Relaxed crystal structures

CoGe2As4 (P-3m1), relaxed in r2SCAN:
{"group": "P-3m1", "cell": {"a": 3.701, "c": 12.433}, "sites": [["Co", "1a", 0, 0, 0], ["As", "2d", "1/3", "2/3", 0.0856], ["Ge", "2d", "1/3", "2/3", 0.2823], ["As", "2d", "2/3", "1/3", 0.3743]]}

CoGe4As2 (P-3m1), relaxed in r2SCAN:
{"group": "P-3m1", "cell": {"a": 3.946, "c": 9.295}, "sites": [["Co", "1a", 0, 0, 0], ["Ge", "2d", "1/3", "2/3", 0.0818], ["Ge", "2c", 0, 0, 0.2659], ["As", "2d", "2/3", "1/3", 0.3935]]}

CoGe4As2 (P-3m1), relaxed in r2SCAN:
{"group": "P-3m1", "cell": {"a": 3.852, "c": 11.895}, "sites": [["Co", "1a", 0, 0, 0], ["Ge", "2d", "1/3", "2/3", 0.0618], ["Ge", "2d", "1/3", "2/3", 0.2733], ["As", "2d", "2/3", "1/3", 0.3648]]}

CoAu2Ge2 (P-3m1), relaxed in r2SCAN:
{"group": "P-3m1", "cell": {"a": 2.969, "c": 10.307}, "sites": [["Co", "1a", 0, 0, 0], ["Ge", "2d", "1/3", "2/3", 0.1677], ["Au", "2d", "2/3", "1/3", 0.3843]]}

CoGeAs2 (Cmce), relaxed in r2SCAN:
{"group": "Cmce", "cell": {"a": 15.577, "b": 5.717, "c": 5.682}, "sites": [["Co", "8d", 0.0846, 0, 0], ["Ge", "8f", 0, 0.1589, 0.3416], ["As", "16g", 0.163, 0.3392, 0.169]]}

CoGe3As6 (P-31m), no spin, relaxed in r2SCAN:
{"group": "P-31m", "cell": {"a": 6.423, "c": 12.4}, "sites": [["Co", "2c", "1/3", "2/3", 0], ["As", "6k", 0.3374, 0, 0.0848], ["Ge", "6k", 0.3359, 0, 0.2838], ["As", "6k", 0.6695, 0, 0.3763]]}

Co3Au6Ge5 (P-31m), relaxed in r2SCAN:
{"group": "P-31m", "cell": {"a": 4.999, "c": 10.531}, "sites": [["Co", "3f", 0.5, 0, 0], ["Ge", "1a", 0, 0, 0], ["Ge", "4h", "1/3", "2/3", 0.1807], ["Au", "6k", 0.3256, 0, 0.3818]]}
